Relaxed structures from a DFT study of these cases:
- the reaction Co(THF)* + THF(g) → Co(THF)2* at a top Co atom (originally bonded to 5 Cl) on CoCl2(10-14)
- the reaction Co(THF)2* + 2 Cl* → Co vacancy + CoCl2(THF)2(g) at a top Co atom (originally bonded to 5 Cl) on CoCl2(10-14)
- the reaction Co* + 2 Cl* → Co vacancy + CoCl2(g) at a top Co atom (originally bonded to 5 Cl) on CoCl2(10-14)
- the reaction Co* + 2 Cl* + 2 THF(g) → Co vacancy + CoCl2(THF)2(g) at a top Co atom (originally bonded to 5 Cl) on CoCl2(10-14)
- the etch reaction CoCl2(s) + 2 THF(g) → CoCl2(THF)2(g) of bulk CoCl2 (R-3m)
- a top Co atom (originally bonded to 5 Cl) carrying 1 THF on CoCl2(10-14)
- a top Co atom (originally bonded to 5 Cl) carrying 2 THF on CoCl2(10-14)

They can include metastable forms and reference structures, such as a clean host or a free molecule. Learned potentials proposed many of the starting structures, and made any amorphous part.

A slab (C8Cl48Co24H16O2, net moment 72 μB), relaxed in r2SCAN+rVV10 with the first 18 atoms held:
98
Lattice="12.6963 0 0 4.9352 11.6979 0 0 0 27.5" pbc="T T F"
Cl 12.586 0.162 6.004
Cl 2.826 2.115 6
Cl 5.766 4.064 6.002
Cl 8.706 6.013 6.003
Cl 11.646 7.96 6.004
Cl 14.584 9.909 6.005
Cl 7.898 0.851 6.411
Cl 10.836 2.801 6.411
Cl 13.774 4.753 6.413
Cl 4.016 6.702 6.414
Cl 6.955 8.65 6.414
Cl 9.894 10.598 6.411
Co 10.335 0.365 6.519
Co 13.272 2.317 6.518
Co 3.514 4.268 6.518
Co 6.454 6.216 6.52
Co 9.395 8.165 6.52
Co 12.332 10.114 6.519
Co 7.798 1.002 8.817
Co 10.735 2.942 8.82
Co 13.673 4.926 8.833
Cl 9.246 8.381 8.848
Co 6.836 8.82 8.819
Co 9.786 10.763 8.809
Cl 10.199 0.563 8.857
Cl 5.413 1.419 8.865
Cl 13.141 2.535 8.856
Cl 8.351 3.356 8.868
Cl 3.373 4.482 8.858
Cl 11.286 5.292 8.87
Cl 6.308 6.429 8.858
Co 3.908 6.861 8.854
Cl 14.234 7.276 8.905
Cl 4.452 9.204 8.912
Cl 12.195 10.324 8.856
Cl 7.402 11.175 8.861
Cl 11.7 7.735 11.218
Cl 6.815 8.918 11.245
Cl 9.726 10.865 11.242
Cl 0.04 0.025 11.316
Cl 7.732 1.105 11.257
Co 5.358 1.509 11.303
Cl 2.966 1.969 11.306
Cl 10.66 3.026 11.268
Co 8.279 3.441 11.307
Cl 5.877 3.893 11.308
Cl 13.607 5.034 11.292
Co 11.214 5.364 11.308
Cl 8.787 5.815 11.3
Cl 3.834 6.935 11.322
Co 7.355 11.272 11.304
Co 14.14 7.427 11.357
Co 4.401 9.316 11.368
Cl 14.759 9.692 11.518
Co 11.523 8.046 13.505
Co 12.558 0.113 13.646
Co 2.775 2.112 13.637
Co 5.726 4.053 13.639
Co 8.673 5.991 13.639
Cl 5.274 1.654 13.74
Cl 8.173 3.559 13.743
Cl 11.059 5.513 13.708
Cl 4.6 9.456 13.744
Cl 12.153 10.229 13.663
Cl 7.351 11.424 13.735
Cl 13.817 7.486 13.882
Cl 13.237 2.268 14.22
Cl 3.482 4.25 14.236
Cl 6.424 6.188 14.218
Cl 9.338 8.144 14.243
Cl 10.365 0.298 14.361
Co 14.369 9.835 14.513
H 3.601 7.322 15.077
H 7.74 0.578 15.357
H 10.619 11.23 16.006
C 3.34 7.605 16.094
O 15.446 8.949 16.071
H 12.095 8.909 16.235
O 13.349 10.562 16.319
C 7.714 0.145 16.355
H 5.425 7.998 16.439
H 16.9 10.387 16.435
H 15.269 6.926 16.473
C 11.251 11.521 16.847
H 8.263 0.792 17.045
C 4.541 7.715 17.014
C 12.555 9.557 16.992
C 16.163 9.806 16.999
H 5.855 0.67 17.355
H 15.434 10.481 17.44
H 4.748 6.773 17.52
H 13.23 8.96 17.606
C 11.499 10.325 17.766
H 10.607 9.724 17.941
C 4.137 8.847 17.957
H 4.983 9.305 18.469
H 16.121 8.494 18.708
H 11.895 10.652 18.731

A slab (C8Cl48Co24H16O2, net moment 72 μB), relaxed in r2SCAN+rVV10 with the first 18 atoms held:
98
Lattice="12.6963 0 0 4.9352 11.6979 0 0 0 27.5" pbc="T T F"
Cl 12.586 0.162 6.004
Cl 2.826 2.115 6
Cl 5.766 4.064 6.002
Cl 8.706 6.013 6.003
Cl 11.646 7.96 6.004
Cl 14.584 9.909 6.005
Cl 7.898 0.851 6.411
Cl 10.836 2.801 6.411
Cl 13.774 4.753 6.413
Cl 4.016 6.702 6.414
Cl 6.955 8.65 6.414
Cl 9.894 10.598 6.411
Co 10.335 0.365 6.519
Co 13.272 2.317 6.518
Co 3.514 4.268 6.518
Co 6.454 6.216 6.52
Co 9.395 8.165 6.52
Co 12.332 10.114 6.519
Co 7.798 1.003 8.821
Co 10.733 2.947 8.821
Co 13.671 4.926 8.829
Co 3.907 6.862 8.845
Co 6.837 8.817 8.821
Co 9.789 10.76 8.813
Cl 10.198 0.57 8.857
Cl 5.415 1.417 8.877
Cl 13.14 2.538 8.856
Cl 8.347 3.357 8.877
Cl 3.374 4.48 8.858
Cl 11.28 5.296 8.871
Cl 6.308 6.427 8.858
Cl 14.229 7.272 8.887
Cl 9.245 8.379 8.851
Cl 4.456 9.207 8.887
Cl 12.194 10.326 8.856
Cl 7.41 11.172 8.865
Cl 11.7 7.747 11.223
Cl 0.044 0.031 11.284
Cl 7.732 1.104 11.269
Co 5.361 1.504 11.319
Cl 2.972 1.962 11.317
Cl 10.66 3.035 11.272
Co 8.282 3.442 11.318
Cl 5.879 3.89 11.33
Cl 13.605 5.038 11.284
Co 11.214 5.375 11.309
Cl 8.785 5.817 11.313
Cl 3.834 6.948 11.304
Co 14.142 7.433 11.334
Cl 6.791 8.919 11.254
Co 4.371 9.334 11.332
Cl 9.732 10.86 11.256
Co 7.357 11.264 11.305
Cl 14.732 9.71 11.43
Co 11.561 8.048 13.516
Co 12.573 0.152 13.609
Co 2.805 2.119 13.648
Co 8.689 6.013 13.649
Co 5.748 4.066 13.662
Cl 11.077 5.525 13.714
Cl 4.483 9.485 13.724
Cl 12.2 10.221 13.748
Cl 7.322 11.413 13.735
Cl 5.274 1.648 13.765
Cl 8.179 3.572 13.76
Cl 13.877 7.498 13.827
Cl 10.365 0.368 14.223
Cl 13.265 2.297 14.204
Cl 3.506 4.263 14.244
Cl 9.361 8.165 14.226
Cl 6.442 6.206 14.25
Co 14.47 9.862 14.497
H 3.717 7.323 15.18
H 7.702 0.604 15.382
C 3.256 7.532 16.146
O 15.43 8.899 16.118
H 15.109 6.86 16.295
H 10.733 10.441 16.261
O 13.539 10.691 16.336
C 8.041 0.337 16.384
H 12.555 8.87 16.379
H 5.518 9.063 16.41
H 16.412 10.691 16.45
H 8.84 1.014 16.684
C 16.25 9.748 16.972
C 12.639 9.766 16.998
H 6.12 0.999 17.144
H 5.042 6.766 17.097
C 4.813 8.947 17.235
C 11.332 10.518 17.17
C 4.273 7.518 17.27
C 6.885 0.255 17.365
H 15.685 9.943 17.889
H 13.087 9.49 17.958
H 10.746 10.141 18.01
H 3.79 7.314 18.229
H 5.303 9.248 18.162
H 7.233 0.407 18.39

A slab (C8Cl48Co24H16O2, net moment 72 μB), relaxed in r2SCAN+rVV10 with the first 18 atoms held:
98
Lattice="12.6963 0 0 4.9352 11.6979 0 0 0 27.5" pbc="T T F"
Cl 12.586 0.162 6.004
Cl 2.826 2.115 6
Cl 5.766 4.064 6.002
Cl 8.706 6.013 6.003
Cl 11.646 7.96 6.004
Cl 14.584 9.909 6.005
Cl 7.898 0.851 6.411
Cl 10.836 2.801 6.411
Cl 13.774 4.753 6.413
Cl 4.016 6.702 6.414
Cl 6.955 8.65 6.414
Cl 9.894 10.598 6.411
Co 10.335 0.365 6.519
Co 13.272 2.317 6.518
Co 3.514 4.268 6.518
Co 6.454 6.216 6.52
Co 9.395 8.165 6.52
Co 12.332 10.114 6.519
Co 7.804 0.992 8.815
Co 10.734 2.946 8.813
Co 13.672 4.925 8.826
Co 6.831 8.823 8.831
Co 9.787 10.756 8.812
Cl 10.201 0.566 8.856
Cl 5.416 1.414 8.856
Cl 13.135 2.528 8.854
Cl 8.344 3.354 8.86
Cl 3.378 4.478 8.855
Cl 11.276 5.301 8.867
Cl 6.316 6.433 8.858
Co 3.912 6.867 8.857
Cl 14.24 7.265 8.911
Cl 9.243 8.382 8.854
Cl 4.461 9.21 8.922
Cl 12.192 10.32 8.855
Cl 7.403 11.178 8.882
Cl 7.736 1.102 11.261
Co 5.36 1.51 11.273
Cl 2.97 1.97 11.309
Cl 10.647 3.028 11.259
Co 8.272 3.451 11.283
Cl 5.874 3.9 11.295
Cl 13.59 5.004 11.258
Co 11.214 5.372 11.299
Cl 8.79 5.824 11.31
Cl 3.865 6.931 11.317
Cl 11.698 7.753 11.286
Cl 6.792 8.938 11.271
Cl 9.739 10.861 11.255
Co 7.353 11.274 11.32
Cl 0.035 0.045 11.396
Co 14.171 7.411 11.387
Co 4.351 9.329 11.401
Cl 14.73 9.689 11.42
Co 2.843 2.129 13.638
Co 5.791 4.128 13.618
Co 8.74 6.028 13.642
Co 11.705 7.929 13.587
Co 12.668 0.099 13.741
Cl 5.299 1.659 13.694
Cl 8.175 3.577 13.738
Cl 11.08 5.431 13.721
Cl 13.928 7.293 13.783
Cl 4.531 9.492 13.791
Cl 7.395 11.419 13.767
Cl 12.192 10.17 14.092
Cl 13.324 2.301 14.233
Cl 6.498 6.249 14.231
Cl 3.577 4.25 14.305
Cl 9.494 8.128 14.29
Cl 10.578 0.489 14.798
H 7.579 1.349 15.277
Co 14 10.619 15.333
H 3.634 7.314 15.495
H 10.265 11.69 16.09
H 13.071 7.917 16.294
H 16.672 9.572 16.29
C 7.696 1.333 16.362
H 14.529 6.054 16.366
H 5.794 2.353 16.535
H 8.527 1.976 16.647
C 3.506 7.439 16.57
O 14.668 9.187 16.558
O 12.994 11.661 16.755
C 16.058 8.908 16.891
C 14.858 6.851 17.031
C 13.888 8.039 17.004
H 11.738 10.02 16.972
C 5.731 0.228 17.077
C 6.386 1.609 17.068
H 4.359 6.987 17.074
C 11.841 11.022 17.388
H 4.933 0.132 17.814
H 14.929 6.45 18.043
H 13.488 8.276 17.994
H 16.19 9.122 17.958
H 6.559 1.965 18.087
H 12.054 10.963 18.459

A slab (C8Cl48Co24H16O2, net moment 72 μB), relaxed in r2SCAN+rVV10 with the first 18 atoms held:
98
Lattice="12.6963 0 0 4.9352 11.6979 0 0 0 27.5" pbc="T T F"
Cl 12.586 0.162 6.004
Cl 2.826 2.115 6
Cl 5.766 4.064 6.002
Cl 8.706 6.013 6.003
Cl 11.646 7.96 6.004
Cl 14.584 9.909 6.005
Cl 7.898 0.851 6.411
Cl 10.836 2.801 6.411
Cl 13.774 4.753 6.413
Cl 4.016 6.702 6.414
Cl 6.955 8.65 6.414
Cl 9.894 10.598 6.411
Co 10.335 0.365 6.519
Co 13.272 2.317 6.518
Co 3.514 4.268 6.518
Co 6.454 6.216 6.52
Co 9.395 8.165 6.52
Co 12.332 10.114 6.519
Co 7.795 1.004 8.821
Cl 13.134 2.538 8.849
Co 10.727 2.962 8.813
Co 13.665 4.927 8.821
Co 3.912 6.863 8.848
Co 6.833 8.814 8.83
Co 9.8 10.75 8.821
Cl 10.194 0.576 8.856
Cl 5.413 1.409 8.876
Cl 8.339 3.36 8.875
Cl 3.377 4.483 8.857
Cl 11.275 5.316 8.865
Cl 6.312 6.43 8.86
Cl 14.235 7.271 8.888
Cl 9.242 8.375 8.857
Cl 4.453 9.21 8.883
Cl 12.2 10.321 8.856
Cl 7.422 11.16 8.87
Cl 0.064 0.03 11.22
Cl 7.73 1.104 11.267
Co 5.363 1.502 11.319
Cl 2.978 1.965 11.311
Cl 10.656 3.054 11.253
Co 8.278 3.446 11.317
Cl 5.879 3.892 11.329
Cl 13.591 5.007 11.251
Co 11.21 5.398 11.307
Cl 8.788 5.823 11.317
Cl 3.859 6.968 11.308
Co 14.149 7.398 11.336
Cl 11.709 7.769 11.291
Cl 6.751 8.922 11.284
Co 4.335 9.36 11.331
Cl 9.746 10.851 11.272
Co 7.373 11.254 11.306
Cl 14.708 9.696 11.438
Co 12.544 0.28 13.513
Co 2.839 2.128 13.648
Co 8.711 6.042 13.648
Co 11.67 7.963 13.618
Cl 10.291 0.536 13.741
Co 5.778 4.083 13.662
Cl 11.084 5.486 13.737
Cl 13.971 7.339 13.728
Cl 7.288 11.44 13.713
Cl 5.283 1.645 13.756
Cl 8.183 3.58 13.767
Cl 4.384 9.634 13.834
Cl 13.289 2.354 14.218
Cl 6.462 6.231 14.239
Cl 9.421 8.171 14.203
Cl 12.336 10.078 14.249
Cl 3.536 4.269 14.254
Co 14.691 10.015 14.515
H 3.556 7.225 15.17
H 8.206 0.941 15.388
C 3.549 7.723 16.141
O 15.196 8.745 16.123
H 10.663 1.992 16.242
H 4.5 8.23 16.292
O 14.292 11.196 16.347
C 8.33 0.534 16.393
H 13.929 6.265 16.422
H 16.35 11.406 16.379
H 13.168 8.572 16.492
H 7.401 0.057 16.703
C 14.104 8.334 16.996
C 15.493 11.679 16.999
H 8.461 2.569 17.134
H 3.537 5.77 17.07
C 10.367 1.477 17.158
C 14.333 6.858 17.246
C 3.162 6.775 17.259
C 8.856 1.579 17.361
H 14.173 8.925 17.915
H 10.945 1.881 17.99
H 15.581 11.167 17.964
H 13.874 6.524 18.177
H 3.556 7.123 18.217
H 8.588 1.325 18.39

A molecule (C8Cl2CoH16O2, net moment 3 μB), relaxed in r2SCAN+rVV10:
29
C8Cl2CoH16O2
Co -0.499 -0.32 0.683
Cl 0.532 -0.605 2.586
Cl -2.592 -0.715 0.203
O -0.069 1.595 0.119
C -0.784 2.053 -1.063
C -2.03 2.785 -0.548
C -1.8 2.91 0.973
C -0.324 2.601 1.134
H -0.11 2.716 -1.611
H -1.002 1.171 -1.661
H -2.931 2.212 -0.756
H -2.12 3.762 -1.024
H -2.391 2.162 1.503
H -2.058 3.895 1.361
H 0.308 3.467 0.908
H -0.035 2.167 2.089
O 0.575 -1.269 -0.773
C 0.21 -2.657 -0.993
C 1.007 -3.407 0.057
C 2.325 -2.609 0.146
C 2.013 -1.28 -0.553
H 0.514 -2.921 -2.011
H -0.872 -2.718 -0.896
H 0.482 -3.371 1.012
H 1.162 -4.451 -0.214
H 2.607 -2.446 1.184
H 3.142 -3.122 -0.361
H 2.49 -1.205 -1.534
H 2.25 -0.399 0.041

A molecule (C8Cl2CoH16O2, net moment 3 μB), relaxed in r2SCAN+rVV10:
29
C8Cl2CoH16O2
Co -1.211 0.304 1.098
Cl -2.192 -1.615 1.44
Cl -1.04 2.096 2.334
O -1.967 0.979 -0.678
C -1.996 0.056 -1.793
C -0.683 0.295 -2.541
C -0.259 1.723 -2.115
C -1.403 2.197 -1.225
H -2.865 0.312 -2.406
H -2.126 -0.941 -1.377
H 0.072 -0.432 -2.243
H -0.825 0.205 -3.617
H 0.669 1.689 -1.547
H -0.114 2.388 -2.965
H -2.192 2.691 -1.8
H -1.113 2.82 -0.382
O 0.758 -0.184 0.646
C 1.742 0.164 1.658
C 1.715 -1.02 2.607
C 1.423 -2.223 1.68
C 1.031 -1.581 0.346
H 1.432 1.112 2.092
H 2.708 0.268 1.153
H 2.65 -1.125 3.155
H 0.907 -0.891 3.328
H 2.296 -2.864 1.555
H 0.604 -2.823 2.069
H 1.851 -1.6 -0.378
H 0.127 -1.999 -0.092

A molecule (C8Cl2CoH16O2, net moment 3 μB), relaxed in r2SCAN+rVV10:
29
C8Cl2CoH16O2
Co 0.669 0.509 0.864
Cl 2.249 1.863 0.199
Cl 0.143 -0.116 2.889
O -1.063 1.183 0.032
C -2.227 0.308 0.196
C -3.34 1.196 0.734
C -2.568 2.322 1.425
C -1.417 2.53 0.466
H -1.945 -0.471 0.906
H -2.444 -0.133 -0.777
H -3.944 1.596 -0.083
H -3.996 0.651 1.412
H -2.187 1.989 2.392
H -3.163 3.224 1.564
H -1.713 3.1 -0.419
H -0.521 2.973 0.899
O 0.964 -1.185 -0.218
C 1.2 -1.006 -1.648
C 2.63 -1.448 -1.865
C 2.762 -2.586 -0.852
C 2.02 -2.029 0.347
H 0.484 -1.64 -2.179
H 1.018 0.043 -1.882
H 2.814 -1.762 -2.892
H 3.309 -0.631 -1.615
H 3.796 -2.828 -0.611
H 2.273 -3.489 -1.224
H 2.661 -1.392 0.962
H 1.534 -2.771 0.978

A molecule (C8Cl2CoH16O2, net moment 3 μB), relaxed in r2SCAN+rVV10:
29
C8Cl2CoH16O2
Co -0.061 -0.595 -1.402
Cl 0.368 0.829 -2.998
Cl -0.556 -2.718 -1.469
O 1.512 -0.464 -0.118
C 1.496 -1.262 1.09
C 2.875 -1.027 1.671
C 3.776 -0.951 0.42
C 2.804 -0.705 -0.741
H 0.667 -0.903 1.698
H 1.322 -2.308 0.817
H 2.893 -0.082 2.215
H 3.173 -1.82 2.356
H 4.508 -0.149 0.509
H 4.32 -1.882 0.267
H 3.016 0.17 -1.35
H 2.709 -1.583 -1.388
O -1.538 0.278 -0.307
C -1.447 1.693 -0.018
C -2.78 1.993 0.641
C -3.766 1.074 -0.112
C -2.87 0.071 -0.85
H -0.573 1.833 0.616
H -1.308 2.234 -0.958
H -2.741 1.727 1.698
H -3.045 3.047 0.565
H -4.443 0.574 0.58
H -4.371 1.635 -0.823
H -3.108 -0.977 -0.685
H -2.832 0.271 -1.925
